Relaxed structures from a DFT study of the Ga vacancy at the threading edge (a-type) dislocation in GaN (P63mc)

They can include metastable forms and reference structures, such as a clean host or a free molecule. Learned potentials proposed many of the starting structures, and made any amorphous part.

The defect in the dipole's cell (Ga339N340, net moment 1 μB), relaxed in r2SCAN:
679
Lattice="27.1054 0 -0.0001 1.511 27.6512 -0.0001 0 0 10.3674" pbc="T T T"
Ga 16.185 1.618 0
Ga 19.517 1.558 -0.001
Ga 12.82 1.769 0.001
Ga 9.427 1.944 0
Ga 4.121 4.73 -0.001
Ga 7.868 4.753 0.002
Ga 19.521 7.013 0
Ga 16.332 7.08 0
Ga 17.974 9.809 0.005
Ga 21.076 9.767 0.003
Ga 24.17 9.842 0.001
Ga 14.914 9.957 0.005
Ga 11.899 10.143 0.003
Ga 19.521 12.539 0.006
Ga 22.584 12.552 0.002
Ga 16.505 12.709 0.009
Ga 13.51 12.913 0.005
Ga 10.534 13.136 0.002
Ga 7.519 13.295 -0.001
Ga 18.071 15.439 0.026
Ga 15.098 15.684 0.01
Ga 12.095 15.877 0.007
Ga 9.055 16.024 0.004
Ga 5.971 16.063 0.001
Ga 22.416 18.081 0.002
Ga 16.765 18.438 0.027
Ga 13.73 18.618 0.012
Ga 4.37 18.799 0
Ga 7.511 18.82 0.002
Ga 10.641 18.754 0.006
Ga 23.13 21.126 0.031
Ga 15.628 21.288 0.022
Ga 12.368 21.448 0.006
Ga 9.127 21.541 0.002
Ga 5.885 21.555 -0.001
Ga 21.011 23.717 0.002
Ga 17.547 23.888 0.015
Ga 14.162 24.071 0.004
Ga 10.818 24.222 0.001
Ga 7.506 24.278 -0.001
Ga 19.34 26.501 0.001
Ga 15.946 26.659 0.005
Ga 26.124 26.653 -0.001
Ga 12.559 26.834 0.002
Ga 9.177 26.985 -0.001
Ga 19.676 18.129 0.053
Ga 18.943 21.1 0.09
N 17.978 9.819 1.95
N 21.08 9.773 1.946
N 24.176 9.849 1.943
N 27.213 10.055 1.942
N 11.882 10.16 1.948
N 3.036 10.38 1.923
N 8.945 10.429 1.926
N 5.989 10.657 1.901
N 19.529 12.552 1.941
N 22.582 12.561 1.935
N 25.581 12.779 1.937
N 13.52 12.936 1.95
N 1.435 13.074 1.935
N 10.54 13.149 1.942
N 4.439 13.301 1.929
N 7.53 13.324 1.931
N 21.05 15.237 1.915
N 24.012 15.479 1.925
N 26.965 15.791 1.936
N 12.106 15.894 1.949
N 2.881 15.998 1.937
N 9.067 16.041 1.943
N 5.971 16.076 1.94
N 22.443 18.127 1.908
N 25.323 18.498 1.924
N 1.257 18.698 1.937
N 4.371 18.803 1.944
N 7.515 18.823 1.947
N 26.44 21.309 1.949
N 19.52 1.536 1.964
N 16.189 1.595 1.966
N 22.856 1.573 1.963
N 12.817 1.748 1.966
N 26.242 1.712 1.963
N 2.554 1.899 1.966
N 9.422 1.923 1.969
N 5.992 2.08 1.974
N 17.879 4.283 1.961
N 21.165 4.264 1.959
N 24.473 4.331 1.959
N 14.583 4.378 1.963
N 0.729 4.487 1.962
N 11.241 4.541 1.966
N 4.166 4.703 1.971
N 7.817 4.728 1.974
N 19.524 7.009 1.955
N 22.736 7.026 1.954
N 16.321 7.081 1.957
N 25.959 7.139 1.953
N 13.121 7.225 1.958
N 2.094 7.358 1.951
N 9.893 7.421 1.955
N 5.213 7.799 1.951
N 6.782 7.812 1.953
N 14.912 9.974 1.952
N 16.521 12.738 1.951
N 18.098 15.492 1.957
N 15.111 15.711 1.953
N 19.76 18.257 1.96
N 16.776 18.468 1.956
N 13.735 18.628 1.954
N 10.647 18.761 1.95
N 23.062 21.048 1.975
N 18.901 21.115 1.986
N 15.616 21.281 1.97
N 12.365 21.439 1.96
N 2.625 21.47 1.951
N 5.885 21.544 1.953
N 9.128 21.532 1.956
N 21.027 23.677 1.977
N 24.497 23.844 1.964
N 17.536 23.884 1.975
N 14.158 24.052 1.966
N 27.92 24.055 1.958
N 4.182 24.209 1.959
N 10.818 24.202 1.963
N 7.505 24.259 1.961
N 19.349 26.475 1.971
N 22.709 26.467 1.968
N 15.945 26.638 1.968
N 26.117 26.612 1.964
N 2.427 26.797 1.962
N 12.559 26.809 1.966
N 5.824 26.956 1.966
N 9.18 26.96 1.967
Ga 21.592 19.752 2.509
Ga 17.846 0.682 2.592
Ga 21.19 0.675 2.59
Ga 14.471 0.827 2.594
Ga 24.574 0.807 2.59
Ga 0.88 0.987 2.591
Ga 11.087 0.999 2.594
Ga 4.305 1.161 2.59
Ga 7.681 1.166 2.591
Ga 16.213 3.443 2.593
Ga 19.518 3.384 2.592
Ga 22.83 3.42 2.591
Ga 12.879 3.59 2.593
Ga 26.183 3.554 2.59
Ga 2.482 3.742 2.595
Ga 9.499 3.768 2.597
Ga 5.995 3.961 2.597
Ga 17.906 6.126 2.594
Ga 21.135 6.106 2.592
Ga 14.683 6.223 2.594
Ga 24.376 6.171 2.591
Ga 0.532 6.325 2.589
Ga 11.45 6.384 2.592
Ga 3.821 6.529 2.591
Ga 8.176 6.556 2.594
Ga 19.519 8.847 2.596
Ga 16.4 8.923 2.598
Ga 22.653 8.862 2.595
Ga 25.763 8.974 2.594
Ga 13.328 9.072 2.598
Ga 1.704 9.186 2.595
Ga 10.296 9.257 2.598
Ga 4.613 9.557 2.589
Ga 7.381 9.577 2.589
Ga 21.059 11.599 2.595
Ga 17.979 11.651 2.599
Ga 24.14 11.677 2.593
Ga 14.959 11.824 2.598
Ga 27.155 11.898 2.589
Ga 11.957 12.014 2.595
Ga 3.009 12.203 2.59
Ga 8.98 12.252 2.593
Ga 5.992 12.414 2.591
Ga 19.51 14.364 2.6
Ga 22.588 14.369 2.591
Ga 16.536 14.586 2.6
Ga 25.579 14.611 2.584
Ga 13.55 14.788 2.597
Ga 1.433 14.906 2.587
Ga 10.545 14.984 2.594
Ga 4.446 15.107 2.591
Ga 7.514 15.13 2.593
Ga 21.031 17.01 2.567
Ga 23.987 17.295 2.578
Ga 18.197 17.36 2.592
Ga 15.205 17.563 2.601
Ga 26.908 17.629 2.584
Ga 12.154 17.734 2.595
Ga 2.845 17.822 2.589
Ga 5.951 17.899 2.591
Ga 9.068 17.866 2.593
Ga 17.236 20.287 2.572
Ga 24.88 20.287 2.561
Ga 13.947 20.46 2.589
Ga 28.143 20.516 2.577
Ga 4.28 20.63 2.585
Ga 10.724 20.592 2.59
Ga 7.507 20.653 2.589
Ga 19.204 22.884 2.588
Ga 22.805 22.905 2.587
Ga 15.801 23.11 2.589
Ga 26.268 23.138 2.582
Ga 2.538 23.302 2.585
Ga 12.454 23.274 2.59
Ga 5.857 23.378 2.588
Ga 9.151 23.367 2.59
Ga 21.023 25.562 2.591
Ga 17.606 25.713 2.593
Ga 24.442 25.7 2.585
Ga 14.216 25.888 2.593
Ga 27.865 25.893 2.587
Ga 10.843 26.045 2.591
Ga 4.158 26.051 2.588
Ga 7.505 26.103 2.59
N 17.91 6.13 4.547
N 21.128 6.113 4.546
N 14.708 6.223 4.546
N 24.351 6.178 4.544
N 0.451 6.318 4.54
N 11.534 6.37 4.543
N 3.565 6.488 4.521
N 8.439 6.513 4.523
N 19.516 8.842 4.541
N 16.403 8.911 4.542
N 22.646 8.859 4.538
N 25.747 8.964 4.535
N 13.344 9.052 4.54
N 1.666 9.165 4.53
N 10.337 9.232 4.535
N 4.542 9.542 4.501
N 7.457 9.562 4.503
N 17.97 11.634 4.538
N 21.058 11.589 4.534
N 24.146 11.666 4.53
N 14.946 11.796 4.54
N 27.161 11.881 4.53
N 11.951 11.99 4.54
N 3.006 12.196 4.522
N 8.985 12.244 4.526
N 5.992 12.378 4.512
N 19.504 14.347 4.531
N 22.592 14.36 4.521
N 16.509 14.542 4.538
N 25.59 14.595 4.523
N 13.534 14.762 4.542
N 1.441 14.894 4.527
N 10.534 14.97 4.536
N 4.452 15.09 4.527
N 7.505 15.113 4.529
N 21.041 17.005 4.49
N 18.114 17.264 4.523
N 23.99 17.282 4.504
N 15.182 17.535 4.548
N 26.906 17.615 4.528
N 12.142 17.72 4.543
N 2.845 17.812 4.533
N 5.947 17.893 4.536
N 9.059 17.857 4.539
N 21.699 19.895 4.48
N 17.172 20.267 4.547
N 24.89 20.301 4.521
N 28.144 20.523 4.537
N 4.277 20.637 4.542
N 10.718 20.596 4.548
N 7.502 20.659 4.545
N 26.271 23.166 4.55
N 2.538 23.326 4.549
N 5.856 23.398 4.55
N 17.843 0.706 4.559
N 21.193 0.701 4.558
N 24.578 0.842 4.554
N 14.47 0.854 4.558
N 0.881 1.02 4.555
N 11.085 1.027 4.559
N 4.31 1.197 4.561
N 7.675 1.2 4.562
N 19.518 3.4 4.553
N 22.828 3.441 4.552
N 16.214 3.46 4.554
N 12.887 3.606 4.555
N 26.176 3.576 4.552
N 2.469 3.759 4.559
N 9.512 3.78 4.562
N 5.995 4.022 4.573
N 13.934 20.461 4.551
N 19.222 22.959 4.568
N 22.831 22.953 4.56
N 15.799 23.137 4.562
N 12.45 23.295 4.556
N 9.147 23.385 4.552
N 21.027 25.589 4.568
N 17.607 25.746 4.562
N 24.452 25.744 4.553
N 14.212 25.919 4.558
N 27.869 25.929 4.552
N 4.162 26.083 4.554
N 7.503 26.128 4.555
N 10.836 26.074 4.558
Ga 4.887 7.715 5.084
Ga 7.114 7.736 5.088
Ga 22.416 18.114 5.133
Ga 18.875 21.125 5.143
Ga 23.172 21.119 5.121
Ga 16.185 1.618 5.184
Ga 19.517 1.558 5.182
Ga 22.856 1.601 5.181
Ga 26.242 1.744 5.181
Ga 12.819 1.77 5.184
Ga 2.552 1.926 5.181
Ga 9.427 1.944 5.183
Ga 5.994 2.115 5.18
Ga 17.879 4.296 5.182
Ga 21.161 4.28 5.181
Ga 24.466 4.349 5.179
Ga 14.589 4.391 5.181
Ga 0.71 4.502 5.176
Ga 11.262 4.549 5.178
Ga 4.121 4.73 5.183
Ga 7.867 4.753 5.185
Ga 19.522 7.013 5.183
Ga 22.721 7.031 5.181
Ga 16.332 7.081 5.183
Ga 25.914 7.14 5.178
Ga 13.167 7.219 5.18
Ga 1.948 7.349 5.178
Ga 10.044 7.408 5.181
Ga 17.974 9.81 5.188
Ga 21.076 9.768 5.186
Ga 24.17 9.843 5.185
Ga 14.914 9.957 5.187
Ga 27.198 10.043 5.182
Ga 11.899 10.143 5.186
Ga 3.015 10.377 5.177
Ga 8.972 10.425 5.18
Ga 5.993 10.58 5.167
Ga 19.522 12.541 5.191
Ga 22.583 12.554 5.186
Ga 16.504 12.709 5.188
Ga 25.591 12.762 5.18
Ga 13.51 12.913 5.188
Ga 1.445 13.061 5.179
Ga 10.534 13.136 5.185
Ga 4.454 13.272 5.181
Ga 7.519 13.295 5.183
Ga 21.043 15.248 5.189
Ga 18.065 15.442 5.188
Ga 24.018 15.458 5.175
Ga 15.097 15.684 5.192
Ga 26.976 15.771 5.177
Ga 12.095 15.877 5.189
Ga 2.893 15.979 5.182
Ga 9.055 16.024 5.187
Ga 5.971 16.063 5.184
Ga 19.663 18.087 5.219
Ga 16.768 18.442 5.195
Ga 25.314 18.483 5.176
Ga 13.729 18.618 5.19
Ga 1.256 18.688 5.18
Ga 4.371 18.799 5.182
Ga 7.511 18.82 5.185
Ga 10.641 18.754 5.188
N 20.39 19.898 5.156
Ga 15.614 21.288 5.175
Ga 26.461 21.329 5.16
Ga 12.363 21.448 5.184
Ga 2.631 21.485 5.175
Ga 9.126 21.541 5.183
Ga 5.885 21.555 5.181
Ga 21.013 23.709 5.194
Ga 17.54 23.9 5.19
Ga 24.514 23.905 5.182
Ga 14.159 24.075 5.186
Ga 27.928 24.092 5.179
Ga 4.187 24.235 5.18
Ga 10.817 24.223 5.184
Ga 7.506 24.279 5.182
Ga 19.341 26.501 5.184
Ga 22.709 26.498 5.181
Ga 15.944 26.663 5.187
Ga 26.125 26.655 5.18
Ga 2.432 26.832 5.181
Ga 12.558 26.835 5.185
Ga 5.831 26.985 5.181
Ga 9.177 26.986 5.182
N 19.519 1.535 7.147
N 16.19 1.593 7.15
N 22.855 1.573 7.147
N 12.817 1.748 7.15
N 26.244 1.717 7.146
N 2.555 1.902 7.149
N 17.879 4.282 7.144
N 21.164 4.264 7.143
N 24.473 4.331 7.143
N 14.583 4.377 7.146
N 0.729 4.488 7.146
N 11.241 4.54 7.149
N 19.524 7.008 7.139
N 22.736 7.026 7.137
N 16.321 7.079 7.14
N 25.958 7.139 7.137
N 13.12 7.222 7.142
N 2.094 7.359 7.135
N 9.892 7.42 7.139
N 5.212 7.798 7.135
N 6.782 7.812 7.136
N 17.978 9.816 7.133
N 21.08 9.773 7.13
N 24.175 9.851 7.127
N 14.908 9.965 7.135
N 27.213 10.054 7.125
N 11.88 10.157 7.132
N 3.036 10.38 7.107
N 8.944 10.428 7.11
N 5.989 10.656 7.084
N 19.529 12.553 7.125
N 22.578 12.567 7.119
N 16.508 12.713 7.131
N 25.582 12.775 7.119
N 13.515 12.93 7.133
N 1.435 13.072 7.119
N 10.537 13.147 7.125
N 4.438 13.3 7.113
N 7.529 13.323 7.115
N 21.043 15.267 7.107
N 18.053 15.43 7.126
N 24.017 15.468 7.107
N 15.096 15.699 7.137
N 26.967 15.788 7.119
N 12.097 15.892 7.132
N 2.882 15.996 7.121
N 9.063 16.04 7.126
N 5.97 16.075 7.123
N 19.572 18.045 7.133
N 22.457 18.113 7.054
N 16.719 18.453 7.141
N 25.339 18.505 7.116
N 13.702 18.632 7.134
N 1.268 18.699 7.121
N 4.375 18.804 7.127
N 7.512 18.824 7.13
N 10.633 18.763 7.133
N 18.616 21.159 7.107
N 23.381 21.158 7.071
N 15.52 21.302 7.135
N 26.536 21.336 7.12
N 12.333 21.448 7.139
N 2.654 21.477 7.131
N 5.89 21.547 7.136
N 9.119 21.535 7.138
N 24.53 23.884 7.148
N 14.146 24.062 7.148
N 27.936 24.071 7.14
N 4.187 24.214 7.142
N 10.813 24.207 7.146
N 7.504 24.262 7.144
N 26.126 26.625 7.146
N 2.432 26.803 7.145
N 12.557 26.813 7.15
N 5.826 26.959 7.149
N 9.421 1.924 7.152
N 5.992 2.082 7.157
N 4.166 4.704 7.155
N 7.817 4.728 7.157
N 21.028 23.643 7.168
N 17.523 23.886 7.157
N 19.349 26.468 7.155
N 22.709 26.463 7.152
N 15.943 26.639 7.152
N 9.179 26.963 7.151
Ga 19.87 19.866 7.604
Ga 22.204 19.868 7.738
Ga 17.847 0.679 7.776
Ga 21.188 0.674 7.774
Ga 14.471 0.827 7.778
Ga 24.578 0.815 7.774
Ga 0.883 0.991 7.775
Ga 11.085 1.002 7.778
Ga 4.305 1.163 7.774
Ga 7.68 1.168 7.775
Ga 16.214 3.442 7.776
Ga 19.518 3.383 7.776
Ga 22.829 3.421 7.774
Ga 12.879 3.59 7.777
Ga 26.184 3.557 7.774
Ga 2.482 3.744 7.779
Ga 9.498 3.769 7.781
Ga 5.995 3.962 7.78
Ga 17.906 6.125 7.777
Ga 21.135 6.105 7.776
Ga 14.683 6.222 7.777
Ga 24.376 6.172 7.775
Ga 0.532 6.326 7.773
Ga 11.449 6.383 7.776
Ga 3.821 6.529 7.774
Ga 8.176 6.556 7.778
Ga 19.519 8.846 7.78
Ga 16.4 8.92 7.782
Ga 22.652 8.863 7.778
Ga 25.762 8.975 7.778
Ga 13.325 9.066 7.782
Ga 1.704 9.185 7.779
Ga 10.294 9.255 7.782
Ga 4.613 9.556 7.772
Ga 7.381 9.576 7.773
Ga 17.978 11.647 7.783
Ga 21.058 11.599 7.779
Ga 24.138 11.68 7.776
Ga 14.949 11.809 7.783
Ga 27.155 11.896 7.773
Ga 11.952 12.01 7.779
Ga 3.009 12.201 7.773
Ga 8.978 12.25 7.777
Ga 5.991 12.413 7.775
Ga 19.507 14.366 7.781
Ga 22.579 14.377 7.773
Ga 16.504 14.544 7.787
Ga 25.582 14.604 7.769
Ga 13.535 14.78 7.781
Ga 1.435 14.903 7.771
Ga 10.538 14.981 7.778
Ga 4.446 15.105 7.775
Ga 7.511 15.128 7.777
Ga 21.029 17.045 7.779
Ga 18.048 17.234 7.819
Ga 24.003 17.278 7.752
Ga 15.149 17.549 7.784
Ga 26.922 17.623 7.768
Ga 12.132 17.73 7.78
Ga 2.851 17.819 7.773
Ga 5.951 17.897 7.775
Ga 9.061 17.864 7.778
Ga 17.009 20.28 7.8
Ga 25.042 20.321 7.764
Ga 13.886 20.463 7.778
Ga 28.192 20.521 7.766
Ga 4.293 20.631 7.77
Ga 10.707 20.593 7.775
Ga 7.505 20.653 7.773
Ga 19.156 22.906 7.792
Ga 22.869 22.933 7.767
Ga 15.775 23.121 7.775
Ga 26.294 23.155 7.763
Ga 2.547 23.307 7.768
Ga 12.444 23.279 7.775
Ga 5.86 23.381 7.772
Ga 9.148 23.37 7.774
Ga 21.023 25.552 7.773
Ga 17.601 25.718 7.78
Ga 24.456 25.722 7.772
Ga 14.211 25.894 7.778
Ga 27.872 25.903 7.772
Ga 10.84 26.048 7.775
Ga 4.16 26.055 7.772
Ga 7.505 26.106 7.773
N 20.259 19.853 9.63
N 17.843 0.705 9.742
N 21.193 0.701 9.741
N 24.578 0.841 9.738
N 14.471 0.851 9.742
N 0.881 1.019 9.74
N 11.086 1.026 9.743
N 4.31 1.197 9.745
N 7.675 1.199 9.746
N 19.517 3.4 9.737
N 22.828 3.441 9.735
N 16.214 3.459 9.738
N 12.887 3.605 9.739
N 26.176 3.576 9.736
N 2.469 3.759 9.743
N 9.512 3.78 9.746
N 17.91 6.13 9.731
N 21.128 6.113 9.729
N 14.708 6.222 9.73
N 24.351 6.177 9.727
N 0.451 6.317 9.723
N 11.534 6.37 9.727
N 3.565 6.488 9.704
N 8.439 6.513 9.707
N 19.516 8.842 9.724
N 16.403 8.911 9.725
N 22.646 8.858 9.722
N 25.747 8.964 9.718
N 13.344 9.052 9.725
N 1.666 9.165 9.714
N 10.337 9.231 9.719
N 4.542 9.542 9.685
N 7.457 9.562 9.687
N 17.969 11.632 9.722
N 21.059 11.588 9.718
N 24.146 11.665 9.713
N 14.947 11.795 9.726
N 27.162 11.88 9.714
N 11.951 11.99 9.723
N 3.006 12.197 9.705
N 8.985 12.244 9.71
N 5.992 12.378 9.696
N 19.5 14.343 9.711
N 22.594 14.356 9.702
N 16.512 14.542 9.728
N 25.591 14.594 9.708
N 13.534 14.761 9.727
N 1.441 14.894 9.711
N 10.534 14.97 9.721
N 4.452 15.09 9.711
N 7.505 15.113 9.713
N 21.038 17.001 9.686
N 18.116 17.258 9.744
N 23.984 17.278 9.681
N 15.179 17.533 9.73
N 26.904 17.615 9.71
N 12.142 17.721 9.729
N 2.844 17.813 9.717
N 5.947 17.893 9.72
N 9.059 17.857 9.724
N 21.82 19.84 9.683
N 24.874 20.31 9.731
N 13.94 20.461 9.742
N 28.14 20.524 9.728
N 4.276 20.637 9.728
N 10.72 20.596 9.734
N 7.502 20.659 9.73
N 22.832 22.941 9.741
N 15.801 23.131 9.743
N 26.272 23.164 9.732
N 2.538 23.325 9.733
N 12.451 23.293 9.74
N 5.856 23.397 9.734
N 9.148 23.385 9.736
N 21.028 25.592 9.747
N 17.609 25.739 9.747
N 24.451 25.742 9.742
N 14.213 25.917 9.743
N 27.869 25.929 9.737
N 4.162 26.082 9.739
N 7.503 26.128 9.739
N 10.836 26.073 9.742
N 5.995 4.022 9.757
N 17.186 20.262 9.754
N 19.228 22.938 9.752
Ga 4.888 7.715 10.268
Ga 7.114 7.736 10.272
Ga 22.856 1.601 10.365
Ga 26.242 1.744 10.365
Ga 2.552 1.926 10.365
Ga 5.994 2.115 10.364
Ga 17.879 4.296 10.366
Ga 21.161 4.28 10.365
Ga 24.466 4.349 10.363
Ga 14.589 4.39 10.365
Ga 0.71 4.501 10.36
Ga 11.262 4.549 10.362
Ga 22.722 7.031 10.365
Ga 25.914 7.14 10.362
Ga 13.167 7.219 10.365
Ga 1.948 7.348 10.362
Ga 10.044 7.408 10.365
Ga 27.198 10.043 10.366
Ga 3.015 10.377 10.361
Ga 8.972 10.425 10.364
Ga 5.993 10.58 10.351
Ga 25.591 12.761 10.364
Ga 1.445 13.061 10.363
Ga 4.454 13.272 10.365
Ga 21.041 15.24 10.365
Ga 24.018 15.456 10.36
Ga 26.975 15.771 10.362
Ga 2.893 15.98 10.366
Ga 25.308 18.479 10.359
Ga 1.254 18.687 10.365
Ga 26.452 21.33 10.364
Ga 2.629 21.485 10.364
Ga 24.512 23.899 10.365
Ga 27.927 24.09 10.364
Ga 4.186 24.235 10.364
Ga 22.709 26.499 10.366
Ga 2.432 26.831 10.366
Ga 5.831 26.984 10.365
